Relaxed structures: LaLu2TaO7

In LaLu2TaO7, one Ta atom in 4 was replaced by Ti, Nb or W. All runs used one cell of 44 atoms, in which the atoms and the lattice relaxed.

LaLu2TaO7 (Cmcm), relaxed in r2SCAN+D3(BJ):
{"group": "Cmcm", "cell": {"a": 7.445, "b": 10.419, "c": 7.511}, "sites": [["La", "4a", 0, 0, 0], ["Lu", "8g", 0.233, 0.2656, 0.25], ["O", "4c", 0, 0.1427, 0.75], ["O", "4c", 0, 0.1478, 0.25], ["O", "4c", 0, 0.4339, 0.25], ["O", "16h", 0.1933, 0.3725, 0.5345], ["Ta", "4b", 0, 0.5, 0]]}

Ti substituting for Ta in LaLu2TaO7 (Cmcm), 1 in 4, spin-polarized, relaxed in r2SCAN:
{"group": "C2/m", "cell": {"a": 18.274, "b": 7.429, "c": 10.431, "beta": 124.76}, "sites": [["La", "2a", 0, 0, 0], ["La", "2d", 0, 0.5, 0.5], ["La", "4i", 0.2494, 0, 0.2507], ["Lu", "8j", 0.1232, 0.2308, 0.3922], ["Lu", "8j", 0.1241, 0.2652, 0.8882], ["O", "4i", 0.1246, 0, 0.5577], ["O", "4i", 0.1246, 0, 0.2724], ["O", "4i", 0.1246, 0.5, 0.7725], ["O", "4i", 0.1249, 0, 0.9817], ["O", "4i", 0.1251, 0.5, 0.0595], ["O", "4i", 0.1253, 0.5, 0.4824], ["O", "8j", 0.0167, 0.1925, 0.6432], ["O", "8j", 0.017, 0.3058, 0.1447], ["O", "8j", 0.2321, 0.3059, 0.36], ["O", "8j", 0.2328, 0.1946, 0.86], ["Ta", "2b", 0, 0.5, 0], ["Ta", "4i", 0.2478, 0, 0.746], ["Ti", "2c", 0, 0, 0.5]]}

Ti substituting for Ta in LaLu2TaO7 (Cmcm), 1 in 4, spin-polarized, relaxed in PBEsol:
{"group": "C2/m", "cell": {"a": 18.202, "b": 7.376, "c": 10.378, "beta": 124.71}, "sites": [["La", "2a", 0, 0, 0], ["La", "2d", 0, 0.5, 0.5], ["La", "4i", 0.2494, 0.5, 0.7505], ["Lu", "8j", 0.1232, 0.2698, 0.893], ["Lu", "8j", 0.1238, 0.2343, 0.3882], ["O", "4i", 0.1245, 0.5, 0.0565], ["O", "4i", 0.1246, 0.5, 0.7713], ["O", "4i", 0.1248, 0, 0.2711], ["O", "4i", 0.1249, 0.5, 0.4824], ["O", "4i", 0.1251, 0, 0.5575], ["O", "4i", 0.1255, 0, 0.9832], ["O", "8j", 0.0166, 0.3061, 0.1431], ["O", "8j", 0.0175, 0.1957, 0.6452], ["O", "8j", 0.2318, 0.1956, 0.8598], ["O", "8j", 0.2326, 0.304, 0.36], ["Ta", "2c", 0, 0, 0.5], ["Ta", "4i", 0.2479, 0.5, 0.2462], ["Ti", "2b", 0, 0.5, 0]]}

Ti substituting for Ta in LaLu2TaO7 (Cmcm), 1 in 4, spin-polarized, relaxed in r2SCAN+D3(BJ):
{"group": "C2/m", "cell": {"a": 18.226, "b": 7.409, "c": 10.4, "beta": 124.74}, "sites": [["La", "2a", 0, 0, 0], ["La", "2d", 0, 0.5, 0.5], ["La", "4i", 0.2494, 0.5, 0.7508], ["Lu", "8j", 0.1233, 0.2694, 0.8925], ["Lu", "8j", 0.1242, 0.2346, 0.3887], ["O", "4i", 0.1245, 0.5, 0.0573], ["O", "4i", 0.1246, 0, 0.2723], ["O", "4i", 0.1246, 0.5, 0.7722], ["O", "4i", 0.1249, 0.5, 0.4815], ["O", "4i", 0.1252, 0, 0.559], ["O", "4i", 0.1253, 0, 0.9822], ["O", "8j", 0.0168, 0.3074, 0.1434], ["O", "8j", 0.017, 0.1945, 0.6448], ["O", "8j", 0.2321, 0.1944, 0.8601], ["O", "8j", 0.2328, 0.3051, 0.3601], ["Ta", "2c", 0, 0, 0.5], ["Ta", "4i", 0.2478, 0.5, 0.246], ["Ti", "2b", 0, 0.5, 0]]}

Nb substituting for Ta in LaLu2TaO7 (Cmcm), 1 in 4, relaxed in r2SCAN:
{"group": "C2/m", "cell": {"a": 18.327, "b": 7.462, "c": 10.446, "beta": 124.73}, "sites": [["La", "2a", 0, 0, 0], ["La", "2d", 0, 0.5, 0.5], ["La", "4i", 0.25, 0, 0.2499], ["Lu", "8j", 0.125, 0.233, 0.8597], ["Lu", "8j", 0.1252, 0.267, 0.3597], ["Nb", "2c", 0, 0, 0.5], ["O", "4i", 0.1249, 0, 0.9772], ["O", "4i", 0.1249, 0.5, 0.7674], ["O", "4i", 0.125, 0.5, 0.477], ["O", "4i", 0.125, 0.5, 0.1904], ["O", "4i", 0.125, 0, 0.2675], ["O", "4i", 0.1254, 0, 0.6923], ["O", "8j", 0.017, 0.307, 0.8896], ["O", "8j", 0.0173, 0.193, 0.3902], ["O", "8j", 0.2326, 0.3068, 0.1052], ["O", "8j", 0.2328, 0.1929, 0.6055], ["Ta", "2b", 0, 0.5, 0], ["Ta", "4i", 0.2498, 0, 0.7501]]}

Nb substituting for Ta in LaLu2TaO7 (Cmcm), 1 in 4, relaxed in PBEsol:
{"group": "C2/m", "cell": {"a": 18.253, "b": 7.413, "c": 10.391, "beta": 124.69}, "sites": [["La", "2a", 0, 0, 0], ["La", "2d", 0, 0.5, 0.5], ["La", "4i", 0.25, 0.5, 0.7499], ["Lu", "8j", 0.125, 0.2678, 0.359], ["Lu", "8j", 0.1252, 0.2323, 0.8591], ["Nb", "2b", 0, 0.5, 0], ["O", "4i", 0.1249, 0.5, 0.4785], ["O", "4i", 0.1249, 0, 0.2667], ["O", "4i", 0.125, 0, 0.9784], ["O", "4i", 0.125, 0.5, 0.7669], ["O", "4i", 0.125, 0, 0.6921], ["O", "4i", 0.1253, 0.5, 0.1937], ["O", "8j", 0.0173, 0.1944, 0.3896], ["O", "8j", 0.0176, 0.3059, 0.8904], ["O", "8j", 0.2324, 0.1946, 0.6048], ["O", "8j", 0.2326, 0.3056, 0.1051], ["Ta", "2c", 0, 0, 0.5], ["Ta", "4i", 0.2498, 0.5, 0.25]]}

Nb substituting for Ta in LaLu2TaO7 (Cmcm), 1 in 4, relaxed in r2SCAN+D3(BJ):
{"group": "C2/m", "cell": {"a": 18.28, "b": 7.442, "c": 10.416, "beta": 124.72}, "sites": [["La", "2a", 0, 0, 0], ["La", "2d", 0, 0.5, 0.5], ["La", "4i", 0.25, 0, 0.2499], ["Lu", "8j", 0.125, 0.2327, 0.8593], ["Lu", "8j", 0.1252, 0.2672, 0.3594], ["Nb", "2c", 0, 0, 0.5], ["O", "4i", 0.1249, 0, 0.9774], ["O", "4i", 0.1249, 0.5, 0.7676], ["O", "4i", 0.125, 0.5, 0.4773], ["O", "4i", 0.125, 0, 0.2678], ["O", "4i", 0.125, 0.5, 0.191], ["O", "4i", 0.1254, 0, 0.6928], ["O", "8j", 0.0171, 0.3067, 0.8895], ["O", "8j", 0.0173, 0.1932, 0.3901], ["O", "8j", 0.2326, 0.3065, 0.1051], ["O", "8j", 0.2328, 0.1932, 0.6053], ["Ta", "2b", 0, 0.5, 0], ["Ta", "4i", 0.2498, 0, 0.7501]]}

W substituting for Ta in LaLu2TaO7 (Cmcm), 1 in 4, spin-polarized, relaxed in r2SCAN:
{"group": "C2/m", "cell": {"a": 18.271, "b": 7.462, "c": 10.44, "beta": 124.62}, "sites": [["La", "2a", 0, 0, 0], ["La", "2d", 0, 0.5, 0.5], ["La", "4i", 0.25, 0.5, 0.7498], ["Lu", "8j", 0.1248, 0.2666, 0.3597], ["Lu", "8j", 0.1255, 0.2326, 0.8601], ["O", "4i", 0.1245, 0, 0.6942], ["O", "4i", 0.1245, 0.5, 0.4763], ["O", "4i", 0.1246, 0, 0.268], ["O", "4i", 0.1252, 0.5, 0.7678], ["O", "4i", 0.1252, 0.5, 0.1902], ["O", "4i", 0.1253, 0, 0.9785], ["O", "8j", 0.0153, 0.1933, 0.3898], ["O", "8j", 0.0166, 0.3069, 0.8887], ["O", "8j", 0.2325, 0.1929, 0.6051], ["O", "8j", 0.2331, 0.3067, 0.106], ["Ta", "2b", 0, 0.5, 0], ["Ta", "4i", 0.2489, 0, 0.7494], ["W", "2c", 0, 0, 0.5]]}

W substituting for Ta in LaLu2TaO7 (Cmcm), 1 in 4, spin-polarized, relaxed in PBEsol:
{"group": "C2/m", "cell": {"a": 18.2, "b": 7.412, "c": 10.387, "beta": 124.58}, "sites": [["La", "2a", 0, 0, 0], ["La", "2d", 0, 0.5, 0.5], ["La", "4i", 0.2499, 0, 0.2498], ["Lu", "8j", 0.1248, 0.2327, 0.859], ["Lu", "8j", 0.1255, 0.268, 0.3597], ["O", "4i", 0.1243, 0.5, 0.1951], ["O", "4i", 0.1244, 0, 0.9777], ["O", "4i", 0.1246, 0.5, 0.7673], ["O", "4i", 0.1252, 0, 0.2671], ["O", "4i", 0.1252, 0, 0.6919], ["O", "4i", 0.1253, 0.5, 0.4799], ["O", "8j", 0.0155, 0.3056, 0.8898], ["O", "8j", 0.0169, 0.1946, 0.3889], ["O", "8j", 0.2324, 0.3055, 0.1048], ["O", "8j", 0.233, 0.1947, 0.6057], ["Ta", "2c", 0, 0, 0.5], ["Ta", "4i", 0.2489, 0.5, 0.2491], ["W", "2b", 0, 0.5, 0]]}

W substituting for Ta in LaLu2TaO7 (Cmcm), 1 in 4, spin-polarized, relaxed in r2SCAN+D3(BJ):
{"group": "C2/m", "cell": {"a": 18.225, "b": 7.442, "c": 10.411, "beta": 124.61}, "sites": [["La", "2a", 0, 0, 0], ["La", "2d", 0, 0.5, 0.5], ["La", "4i", 0.25, 0, 0.2498], ["Lu", "8j", 0.1248, 0.2331, 0.8593], ["Lu", "8j", 0.1255, 0.2675, 0.3598], ["O", "4i", 0.1244, 0.5, 0.1946], ["O", "4i", 0.1245, 0, 0.9765], ["O", "4i", 0.1246, 0.5, 0.7682], ["O", "4i", 0.1252, 0, 0.268], ["O", "4i", 0.1252, 0, 0.6907], ["O", "4i", 0.1253, 0.5, 0.4788], ["O", "8j", 0.0153, 0.3064, 0.8898], ["O", "8j", 0.0167, 0.1934, 0.3887], ["O", "8j", 0.2324, 0.3068, 0.1049], ["O", "8j", 0.2331, 0.1936, 0.6058], ["Ta", "2c", 0, 0, 0.5], ["Ta", "4i", 0.2489, 0.5, 0.2493], ["W", "2b", 0, 0.5, 0]]}
